Relaxed structures: Fm-3m ZrB12(100) on P63/mmc Ru(10-11)

3 cells of ZrB12(100) on 6 of Ru(10-11), with [011] along [2-1-1-3]; the film is strained by +0.9% and −4.6% in the plane and +1.0% along its normal. The learned potential PET-MAD placed the film on the substrate, for up to three pairs of terminations. DFT then relaxed up to 6 Å on each side of the interface, with the rest of the substrate held and the rest of the film rigid, and the same atoms of each slab alone.

The interface (108 B, 72 Ru and 9 Zr atoms), relaxed in r2SCAN+rVV10:
189
Lattice="1.3496 4.8653 0 -14.8454 4.8653 0 0 0 35.84" pbc="T T F"
Ru -13.497 4.692 6.91
Ru -10.798 4.692 6.91
Ru -8.099 4.692 6.91
Ru -5.4 4.692 6.91
Ru -2.7 4.692 6.91
Ru -0.001 4.692 6.91
Ru -6.748 2.472 7.194
Ru -4.049 2.472 7.194
Ru -1.35 2.472 7.194
Ru -13.496 7.337 7.194
Ru -10.797 7.337 7.194
Ru -8.098 7.337 7.194
Ru -2.701 0.918 8.866
Ru -0.002 0.918 8.866
Ru -12.148 5.783 8.866
Ru -9.449 5.783 8.866
Ru -6.75 5.783 8.866
Ru -4.051 5.783 8.866
Ru -10.797 3.544 9.17
Ru -8.098 3.544 9.17
Ru -5.399 3.544 9.17
Ru -2.7 3.544 9.17
Ru 0 3.544 9.17
Ru -12.147 8.409 9.17
Ru -4.049 2.057 10.92
Ru -1.35 2.057 10.92
Ru -13.496 6.922 10.92
Ru -10.797 6.922 10.92
Ru -8.098 6.922 10.92
Ru -5.399 6.922 10.92
Ru -12.147 4.677 11.256
Ru -9.448 4.677 11.256
Ru -6.748 4.677 11.256
Ru -4.049 4.677 11.256
Ru -1.35 4.677 11.256
Ru -13.496 9.542 11.256
Ru -8.096 3.186 12.945
Ru -12.142 8.053 12.947
Ru -9.449 8.054 12.947
Ru -5.392 3.192 12.963
Ru -2.698 3.186 12.957
Ru -0.002 3.187 12.956
Ru -1.357 0.939 13.294
Ru -13.487 5.801 13.296
Ru -10.791 5.804 13.291
Ru -8.105 5.804 13.282
Ru -5.382 5.813 13.29
Ru -2.694 5.804 13.307
Ru -12.136 4.318 15.021
Ru -9.442 4.348 15.03
Ru -6.739 4.331 14.964
Ru -4.048 4.338 15.029
Ru -1.351 4.308 15.035
Ru -13.498 9.182 14.995
Ru 0.004 2.04 15.34
Ru -12.118 6.917 15.313
Ru -6.779 6.946 15.335
Ru -9.443 6.959 15.323
Ru -5.402 2.08 15.382
Ru -2.711 2.062 15.372
Ru -10.796 5.444 17.029
Ru -8.101 5.418 17.036
Ru -5.425 5.453 16.986
Ru -1.345 0.519 17.068
Ru -13.454 5.415 17.069
Ru -2.694 5.428 17.116
Ru -9.419 3.153 17.346
Ru -6.81 3.204 17.34
Ru -13.421 8.009 17.251
Ru -1.33 3.14 17.368
Ru -4.07 3.216 17.454
Ru -10.755 8.024 17.594
B -12.194 6.566 18.617
B -6.595 6.706 18.84
B -12.199 8.921 18.798
B -10.802 4.499 18.94
B -7.069 4.987 18.975
B -1.058 1.371 19.114
B -5.807 2.777 19.132
B -2.393 3.563 19.135
B -1.821 5.209 19.128
B -14.263 5.706 19.112
B -4.218 2.051 19.154
B -9.129 4.115 19.158
Zr -9.309 6.539 19.402
Zr 0.312 3.608 19.519
Zr -4.421 5.085 19.523
B -10.672 8.669 19.955
B -13.162 6.42 20.227
B -8.59 2.859 20.314
B -6.47 3.981 20.338
B -11.661 5.539 20.309
B -5.593 7.136 20.328
B -2.046 0.733 20.424
B -1.65 2.425 20.418
B -3.315 2.993 20.444
B -8.143 4.571 20.411
B -13.501 4.697 20.421
B -3.69 1.3 20.543
B -10.058 7.737 21.406
B -8.81 5.574 21.624
B -10.572 6.063 21.564
B -5.083 6.181 21.623
B -8.313 7.266 21.567
B -13.724 7.356 21.554
B -0.622 2.928 21.663
B -3.884 3.984 21.672
B -5.574 4.513 21.665
B -0.085 4.603 21.661
B -3.387 5.661 21.729
B -13.191 9.014 21.677
B -10.409 3.468 22.819
B -11.044 7.3 22.832
B -0.386 0.294 22.928
B -5.399 1.887 22.92
Zr -2.661 1.869 22.904
B 0.07 1.867 22.883
Zr -7.616 3.474 22.918
B -4.964 3.458 22.926
B -1.185 4.032 22.917
B -2.796 4.539 22.932
B -9.931 5.058 22.881
B -6.147 5.66 22.906
B -7.759 6.198 22.892
B -12.68 7.805 22.89
Zr -12.586 5.139 23.095
B -0.589 2.929 24.173
B -3.864 3.99 24.185
B -5.537 4.55 24.173
B -0.136 4.599 24.187
B -8.812 5.612 24.185
B -3.413 5.66 24.174
B -10.486 6.172 24.173
B -5.085 6.221 24.187
B -13.761 7.233 24.185
B -8.361 7.282 24.174
B -10.033 7.843 24.187
B -13.31 8.903 24.174
B -2.056 0.732 25.399
B -3.719 1.316 25.393
B -7.005 2.354 25.399
B -1.628 2.407 25.395
B -8.667 2.938 25.393
B -3.291 2.989 25.393
B -11.953 3.975 25.399
B -6.577 4.029 25.395
B -13.616 4.559 25.393
B -8.239 4.61 25.393
B -11.525 5.651 25.395
B -13.188 6.232 25.393
Zr 0.475 3.484 26.436
Zr -4.473 5.106 26.436
Zr -9.422 6.728 26.436
B -1.021 1.289 26.683
B -4.322 2.436 26.685
B -5.97 2.91 26.683
B -2.25 3.501 26.68
B -9.27 4.058 26.685
B -10.918 4.532 26.683
B -7.199 5.122 26.68
B -1.757 5.087 26.679
B -14.219 5.68 26.685
B -12.147 6.744 26.68
B -6.705 6.709 26.679
B -11.654 8.331 26.679
B -1.428 2.515 27.884
B -6.376 4.137 27.884
B -11.325 5.759 27.884
B -2.575 6.071 27.89
B -7.523 7.693 27.89
B -12.472 9.314 27.89
B -2.234 1.034 28.099
B -7.182 2.656 28.099
B -3.115 2.689 28.104
B -12.131 4.277 28.099
B -8.064 4.311 28.104
B -13.012 5.932 28.104
B -0.232 3.083 28.905
B -5.18 4.705 28.905
B -3.768 5.502 28.905
B -10.129 6.326 28.905
B -8.717 7.124 28.905
B -13.665 8.745 28.905
B -3.785 3.871 28.967
B -0.222 4.713 28.959
B -8.733 5.493 28.967
B -5.17 6.335 28.959
B -13.682 7.115 28.967
B -10.118 7.957 28.959

The strained slab of Fm-3m ZrB12(100) alone (108 B and 9 Zr atoms), relaxed in r2SCAN+rVV10:
117
Lattice="1.3496 4.8653 0 -14.8454 4.8653 0 0 0 23.04" pbc="T T F"
B -4.058 2.495 6.582
B -2.499 3.369 6.559
B -9.003 4.117 6.583
B -7.442 4.99 6.562
B -13.947 5.734 6.58
B -12.387 6.612 6.563
B -0.724 1.263 6.843
B -5.683 2.89 6.838
B -10.627 4.511 6.842
B -1.905 4.905 6.786
B -6.852 6.528 6.788
B -11.799 8.152 6.787
Zr 0.558 3.424 7.005
Zr -4.396 5.047 7.005
Zr -9.345 6.671 7.006
B -1.565 2.388 7.809
B -6.514 4.01 7.818
B -0.625 5.469 7.751
B -11.462 5.633 7.819
B -5.575 7.093 7.756
B -10.522 8.716 7.759
B -3.693 1.265 7.871
B -8.642 2.888 7.872
B -13.588 4.509 7.876
B -3.228 2.913 8.046
B -8.177 4.535 8.047
B -13.126 6.159 8.045
B -0.599 2.894 9.131
B -5.545 4.518 9.136
B -0.104 4.565 9.085
B -10.493 6.139 9.136
B -5.053 6.189 9.089
B -10.001 7.812 9.091
B -3.844 3.973 9.191
B -8.793 5.597 9.192
B -3.361 5.657 9.156
B -13.742 7.218 9.192
B -8.309 7.28 9.157
B -13.257 8.901 9.158
B -0.446 0.255 10.404
B -0.02 1.84 10.427
B -5.391 1.876 10.405
B -10.338 3.498 10.407
B -4.965 3.461 10.429
B -1.152 4.058 10.398
B -2.769 4.583 10.433
B -9.913 5.083 10.429
B -6.102 5.679 10.4
B -7.718 6.204 10.433
B -11.051 7.3 10.4
B -12.667 7.824 10.434
Zr -2.672 1.884 10.541
Zr -7.618 3.503 10.533
Zr -12.564 5.122 10.519
B -0.58 2.932 11.697
B -3.855 3.994 11.709
B -5.529 4.554 11.697
B -0.128 4.603 11.712
B -8.804 5.615 11.709
B -3.404 5.664 11.698
B -10.477 6.176 11.697
B -5.076 6.224 11.712
B -13.752 7.237 11.709
B -8.352 7.285 11.698
B -10.025 7.846 11.712
B -13.301 8.907 11.698
B -2.048 0.736 12.923
B -3.71 1.319 12.917
B -6.996 2.357 12.923
B -1.62 2.411 12.919
B -8.659 2.941 12.917
B -3.282 2.992 12.917
B -11.945 3.979 12.923
B -6.568 4.032 12.919
B -13.607 4.563 12.917
B -8.23 4.614 12.917
B -11.517 5.654 12.919
B -13.179 6.236 12.917
Zr 0.484 3.488 13.96
Zr -4.464 5.11 13.96
Zr -9.413 6.732 13.96
B -1.012 1.292 14.207
B -4.313 2.44 14.209
B -5.961 2.914 14.207
B -2.242 3.504 14.205
B -9.261 4.062 14.209
B -10.909 4.536 14.207
B -7.19 5.126 14.205
B -1.748 5.091 14.203
B -14.21 5.684 14.209
B -12.139 6.748 14.205
B -6.697 6.713 14.203
B -11.645 8.335 14.203
B -1.419 2.519 15.408
B -6.368 4.141 15.408
B -11.316 5.763 15.408
B -2.566 6.075 15.414
B -7.514 7.696 15.414
B -12.463 9.318 15.414
B -2.225 1.038 15.623
B -7.173 2.659 15.623
B -3.106 2.693 15.628
B -12.122 4.281 15.623
B -8.055 4.314 15.628
B -13.003 5.936 15.628
B -0.223 3.087 16.429
B -5.172 4.708 16.429
B -3.759 5.506 16.43
B -10.12 6.33 16.429
B -8.708 7.127 16.43
B -13.656 8.749 16.43
B -3.776 3.875 16.491
B -0.213 4.717 16.484
B -8.725 5.497 16.491
B -5.161 6.339 16.484
B -13.673 7.118 16.491
B -10.11 7.961 16.484

The interface (108 B, 72 Ru and 9 Zr atoms), relaxed in r2SCAN+rVV10:
189
Lattice="1.3496 4.8653 0 -14.8454 4.8653 0 0 0 35.84" pbc="T T F"
Ru -13.497 4.692 6.898
Ru -10.798 4.692 6.898
Ru -8.099 4.692 6.898
Ru -5.4 4.692 6.898
Ru -2.7 4.692 6.898
Ru -0.001 4.692 6.898
Ru -6.748 2.472 7.182
Ru -4.049 2.472 7.182
Ru -1.35 2.472 7.182
Ru -13.496 7.337 7.182
Ru -10.797 7.337 7.182
Ru -8.098 7.337 7.182
Ru -2.701 0.918 8.854
Ru -0.002 0.918 8.854
Ru -12.148 5.783 8.854
Ru -9.449 5.783 8.854
Ru -6.75 5.783 8.854
Ru -4.051 5.783 8.854
Ru -10.797 3.544 9.159
Ru -8.098 3.544 9.159
Ru -5.399 3.544 9.159
Ru -2.7 3.544 9.159
Ru 0 3.544 9.159
Ru -12.147 8.409 9.159
Ru -4.049 2.057 10.908
Ru -1.35 2.057 10.908
Ru -13.496 6.922 10.908
Ru -10.797 6.922 10.908
Ru -8.098 6.922 10.908
Ru -5.399 6.922 10.908
Ru -12.147 4.677 11.245
Ru -9.448 4.677 11.245
Ru -6.748 4.677 11.245
Ru -4.049 4.677 11.245
Ru -1.35 4.677 11.245
Ru -13.496 9.542 11.245
Ru -8.1 3.18 12.948
Ru -2.698 3.195 12.932
Ru 0.01 3.195 12.941
Ru -12.153 8.039 12.929
Ru -9.438 8.058 12.941
Ru -5.405 3.186 12.955
Ru -1.335 0.956 13.273
Ru -13.506 5.793 13.257
Ru -10.771 5.802 13.299
Ru -8.097 5.795 13.281
Ru -5.424 5.799 13.301
Ru -2.704 5.809 13.261
Ru -12.165 4.308 14.945
Ru -9.403 4.29 15.047
Ru -6.787 4.301 15.02
Ru -4.025 4.336 15.003
Ru -1.338 4.355 14.954
Ru -13.484 9.221 15.042
Ru -2.674 2.065 15.312
Ru 0.027 2.059 15.338
Ru -12.187 6.926 15.296
Ru -9.386 6.908 15.325
Ru -5.404 2.103 15.351
Ru -6.758 6.927 15.37
Ru -10.806 5.386 16.892
Ru -5.347 5.415 16.988
Ru -2.689 5.445 16.981
Ru -1.345 0.54 17.109
Ru -13.471 5.473 17.098
Ru -1.42 3.162 17.241
Ru -8.133 5.422 17.232
Ru -10.828 8.012 17.183
Ru -4.021 3.156 17.275
Ru -6.701 3.142 17.437
Ru -13.441 8.05 17.394
Ru -9.558 3.173 17.861
B -6.681 6.587 18.534
B -0.084 2.089 18.565
B -1.486 4.915 18.68
B -9.859 5.512 18.716
B -5.2 4.008 18.78
B -11.486 6.323 18.816
B 0.009 3.986 18.994
B -6.7 4.857 19.012
B -11.661 8.122 18.952
B -5.178 5.805 19.078
B -10.027 7.265 19.065
B -1.507 3.154 19.26
B -2.232 5.983 19.847
B -4.446 2.869 19.867
B -9.411 4.446 19.936
B -14.394 6.034 19.91
B -7.198 7.65 19.909
B -12.674 5.853 20.04
B -3.926 6.237 20.128
B -12.126 9.21 20.062
B -2.764 2.616 20.199
B -7.728 4.265 20.224
B 1.036 4.543 20.232
B -8.898 7.847 20.163
B -5.652 2.585 21.325
B -7.3 3.017 21.336
B -3.607 3.647 21.334
B -10.623 4.226 21.344
B -3.105 5.224 21.316
B -13.461 6.834 21.317
B -8.073 6.841 21.332
B -0.746 0.934 21.354
B -2.395 1.373 21.351
B -12.238 4.748 21.352
B -8.577 5.279 21.352
B -13.024 8.415 21.397
Zr -0.861 3.605 21.606
Zr -5.835 5.231 21.56
Zr -10.772 6.891 21.562
B 0.298 1.51 22.604
B -2.983 2.536 22.613
B -4.648 3.144 22.607
B -7.926 4.161 22.607
B 1.234 4.686 22.639
B -9.593 4.756 22.623
B -2.071 5.715 22.619
B -3.714 6.321 22.626
B -7.006 7.339 22.606
B -8.68 7.94 22.622
B -11.94 8.965 22.61
B -12.893 5.779 22.658
B -0.274 2.514 23.829
B -1.951 3.058 23.847
B -5.223 4.135 23.829
B 0.191 4.178 23.847
B -6.9 4.68 23.847
B -1.485 4.723 23.827
B -10.171 5.757 23.829
B -4.757 5.8 23.847
B -11.848 6.302 23.847
B -6.433 6.345 23.827
B -9.705 7.422 23.847
B -11.382 7.967 23.827
Zr -4.022 1.984 25.097
B -1.322 1.992 25.114
B 0.767 3.063 25.118
Zr -8.97 3.605 25.097
B -6.27 3.614 25.114
B -2.578 4.144 25.09
B -4.181 4.685 25.118
Zr -13.918 5.227 25.097
B -11.219 5.235 25.114
B -0.379 5.263 25.092
B -7.527 5.766 25.09
B -9.129 6.307 25.118
B -5.328 6.885 25.092
B -12.475 7.387 25.09
B -10.276 8.507 25.092
B -1.494 4.742 26.314
B -6.442 6.364 26.314
B -11.391 7.986 26.314
B -0.296 2.544 26.425
B -1.986 3.069 26.361
B -5.244 4.166 26.425
B 0.202 4.208 26.379
B -6.934 4.691 26.361
B -10.192 5.787 26.425
B -4.746 5.83 26.379
B -11.882 6.313 26.361
B -9.695 7.451 26.379
B -2.09 5.775 27.483
B -7.039 7.396 27.483
B -11.987 9.018 27.483
B -2.988 2.59 27.654
B -7.937 4.212 27.654
B 1.179 4.714 27.691
B -12.885 5.834 27.654
B -3.77 6.336 27.691
B -8.718 7.958 27.691
B 0.238 1.613 27.754
B -4.71 3.235 27.754
B -9.659 4.856 27.754
Zr -0.925 3.647 28.52
Zr -5.873 5.269 28.52
Zr -10.822 6.891 28.52
B -0.974 0.943 28.753
B -5.922 2.565 28.753
B -3.456 3.821 28.758
B -10.871 4.187 28.753
B -8.405 5.443 28.758
B -13.353 7.064 28.758
B -2.611 1.336 28.942
B -7.56 2.958 28.942
B -12.508 4.58 28.942
B -2.851 5.358 28.974
B -7.8 6.98 28.974
B -12.748 8.602 28.974

The strained slab of Fm-3m ZrB12(100) alone (108 B and 9 Zr atoms), relaxed in r2SCAN+rVV10:
117
Lattice="1.3496 4.8653 0 -14.8454 4.8653 0 0 0 23.04" pbc="T T F"
B -0.216 2.375 6.596
B -1.604 3.193 6.562
B -5.165 3.996 6.596
B -0.179 3.995 6.56
B -6.553 4.815 6.562
B -1.566 4.813 6.585
B -10.113 5.618 6.596
B -5.127 5.617 6.56
B -11.501 6.437 6.562
B -6.514 6.435 6.585
B -10.076 7.239 6.56
B -11.463 8.056 6.585
B -4.482 2.803 7.429
B -9.43 4.424 7.43
B -14.379 6.046 7.429
B -2.248 6.006 7.423
B -7.196 7.627 7.422
B -12.145 9.249 7.423
B -2.793 2.625 7.606
B -7.742 4.247 7.606
B 1.014 4.558 7.603
B -12.69 5.869 7.606
B -3.934 6.18 7.603
B -8.883 7.802 7.603
B -0.749 0.899 8.831
B -2.389 1.405 8.829
B -5.698 2.521 8.831
B -7.337 3.027 8.829
B -3.588 3.608 8.839
B -10.646 4.142 8.831
B -12.286 4.649 8.829
B -8.537 5.23 8.839
B -3.127 5.199 8.837
B -8.076 6.821 8.837
B -13.485 6.851 8.839
B -13.024 8.442 8.837
Zr -0.885 3.581 9.137
Zr -5.833 5.203 9.137
Zr -10.782 6.825 9.137
B 0.282 1.496 10.104
B -4.666 3.118 10.104
B -9.615 4.74 10.104
B -2.064 5.689 10.114
B -7.012 7.31 10.114
B -11.961 8.932 10.114
B -3.009 2.505 10.154
B -7.957 4.127 10.153
B 1.232 4.674 10.155
B -12.906 5.748 10.154
B -3.716 6.296 10.155
B -8.665 7.918 10.155
B -0.284 2.486 11.336
B -5.232 4.107 11.336
B -1.495 4.695 11.334
B -10.181 5.729 11.336
B -6.443 6.317 11.334
B -11.392 7.939 11.334
B -1.961 3.03 11.355
B 0.182 4.15 11.354
B -6.909 4.652 11.355
B -4.767 5.772 11.354
B -11.858 6.274 11.355
B -9.715 7.394 11.354
Zr -4.031 1.956 12.604
B -1.332 1.964 12.622
B 0.758 3.035 12.626
Zr -8.98 3.577 12.604
B -6.28 3.586 12.622
B -2.588 4.116 12.598
B -4.191 4.657 12.626
Zr -13.928 5.199 12.604
B -11.229 5.207 12.622
B -0.389 5.235 12.6
B -7.537 5.737 12.598
B -9.139 6.279 12.626
B -5.337 6.857 12.6
B -12.485 7.359 12.598
B -10.286 8.479 12.6
B -1.503 4.714 13.821
B -6.452 6.336 13.821
B -11.4 7.958 13.821
B -0.305 2.516 13.932
B -1.995 3.041 13.868
B -5.254 4.138 13.932
B 0.193 4.18 13.887
B -6.944 4.663 13.868
B -10.202 5.76 13.932
B -4.756 5.802 13.887
B -11.892 6.285 13.868
B -9.704 7.423 13.887
B -2.1 5.747 14.99
B -7.049 7.368 14.99
B -11.997 8.99 14.99
B -2.998 2.562 15.161
B -7.946 4.184 15.161
B 1.169 4.686 15.198
B -12.895 5.806 15.161
B -3.78 6.308 15.198
B -8.728 7.93 15.198
B 0.229 1.585 15.261
B -4.72 3.207 15.261
B -9.668 4.828 15.261
Zr -0.934 3.619 16.028
Zr -5.883 5.241 16.028
Zr -10.831 6.863 16.028
B -0.984 0.915 16.261
B -5.932 2.537 16.261
B -3.466 3.793 16.266
B -10.88 4.159 16.261
B -8.414 5.415 16.266
B -13.363 7.036 16.266
B -2.621 1.308 16.449
B -7.57 2.93 16.449
B -12.518 4.551 16.449
B -2.861 5.33 16.481
B -7.809 6.952 16.481
B -12.758 8.574 16.481
